Relaxed structures: SrZrO3/PbHfO3 on SrZrO3(001)

Each layer is strained to the substrate's lattice, and an alloy is one ordered cell. In a superlattice, the layers' middles were held while the interfaces relaxed.

Bulk PbHfO3, strained in its (001) plane, started from a⁻a⁻c⁻ tilts (PbHfO3), relaxed in r2SCAN:
{"group": "C2/c", "cell": {"a": 10.068, "b": 5.812, "c": 5.812, "beta": 124.95}, "sites": [["Hf", "4d", 0.25, 0.25, 0.5], ["O", "4e", 0, 0.3032, 0.25], ["O", "8f", 0.2262, 0.038, 0.1884], ["Pb", "4e", 0, 0.2564, 0.75]]}

A superlattice of the two layers (11 Hf, 72 O, 11 Pb, 13 Sr and 13 Zr atoms), relaxed in r2SCAN:
120
Lattice="5.812 0 0 0 5.812 0 0 0 49.2834" pbc="T T T"
O 4.137 1.207 0.193
O 4.595 4.122 0.188
O 0.283 5.667 2.042
Pb 2.968 0.256 2.052
O 2.622 2.752 2.054
Pb 5.751 3.158 2.051
O 4.194 1.273 3.872
O 4.527 4.179 3.871
Hf 0.006 0.044 4.118
Hf 2.903 2.95 4.124
O 1.355 1.542 4.401
O 1.553 4.449 4.397
Pb 2.875 0.167 6.158
O 3.287 2.807 6.167
Pb 0.032 3.074 6.157
O 5.434 5.712 6.165
O 1.281 1.624 7.932
O 1.625 4.53 7.932
Hf 0 0 8.217
Hf 2.906 2.906 8.217
O 4.187 1.282 8.502
O 4.531 4.188 8.502
O 0.376 0.036 10.271
Pb 5.774 2.844 10.271
O 2.53 2.942 10.271
Pb 2.944 5.75 10.271
O 4.187 1.282 12.04
O 4.531 4.188 12.04
Hf 0 0 12.325
Hf 2.906 2.906 12.325
O 1.281 1.624 12.61
O 1.625 4.53 12.61
Pb 2.868 0.062 14.379
O 3.282 2.87 14.379
Pb 0.038 2.968 14.379
O 5.436 5.776 14.379
O 1.273 1.632 16.142
O 1.617 4.526 16.158
Hf 2.911 2.926 16.432
Hf 0.001 5.798 16.427
O 4.191 1.29 16.709
O 4.526 4.195 16.711
O 0.35 0.142 18.489
Pb 2.973 0.071 18.506
Pb 5.808 2.734 18.475
O 2.518 2.823 18.484
O 4.189 1.291 20.267
O 4.501 4.223 20.287
Hf 2.906 2.941 20.538
Hf 0.012 5.77 20.545
O 1.308 1.601 20.847
O 1.634 4.542 20.823
Sr 2.891 0.143 22.575
O 5.425 0.136 22.588
Pb 0.037 2.753 22.588
O 3.26 2.788 22.584
O 1.249 1.674 24.384
O 1.72 4.627 24.385
Zr 2.916 2.907 24.661
Zr 0.011 5.761 24.659
O 4.174 1.271 24.974
O 4.551 4.182 25.002
O 0.427 0.112 26.702
Sr 5.779 2.711 26.705
O 2.476 3.004 26.706
Sr 2.94 5.651 26.697
O 4.157 1.246 28.439
O 4.568 4.148 28.434
Zr 2.908 2.906 28.757
Zr -0.001 5.807 28.758
O 1.251 1.655 29.077
O 1.659 4.564 29.078
Sr 2.871 0.169 30.807
O 3.339 2.801 30.809
Sr 0.036 3.071 30.807
O 5.379 5.706 30.808
O 1.249 1.658 32.538
O 1.657 4.564 32.538
Zr 0 0 32.86
Zr 2.906 2.906 32.86
O 4.155 1.248 33.183
O 4.563 4.154 33.183
O 0.433 0.105 34.913
Sr 5.776 2.737 34.913
O 2.473 3.011 34.913
Sr 2.942 5.643 34.913
O 4.155 1.248 36.643
O 4.563 4.154 36.643
Zr 0 0 36.966
Zr 2.906 2.906 36.966
O 1.249 1.658 37.289
O 1.657 4.564 37.289
Sr 2.87 0.169 39.019
O 3.339 2.801 39.019
Sr 0.036 3.075 39.019
O 5.379 5.707 39.019
O 1.249 1.659 40.747
O 1.656 4.565 40.746
Zr 5.811 0.002 41.068
Zr 2.906 2.908 41.067
O 4.155 1.251 41.392
O 4.562 4.157 41.392
O 0.432 0.108 43.119
Sr 5.776 2.741 43.12
O 2.471 3.015 43.117
Sr 2.94 5.648 43.119
O 4.15 1.249 44.853
O 4.565 4.156 44.854
Zr 0.002 0.005 45.168
Zr 2.9 2.912 45.163
O 1.242 1.669 45.482
O 1.661 4.574 45.484
Sr 2.879 0.184 47.22
O 3.324 2.804 47.216
Sr 0.024 3.085 47.221
O 5.395 5.715 47.223
O 1.295 1.592 48.919
O 1.598 4.509 48.917
Hf 0.008 0.05 49.244
Zr 2.893 2.961 49.245
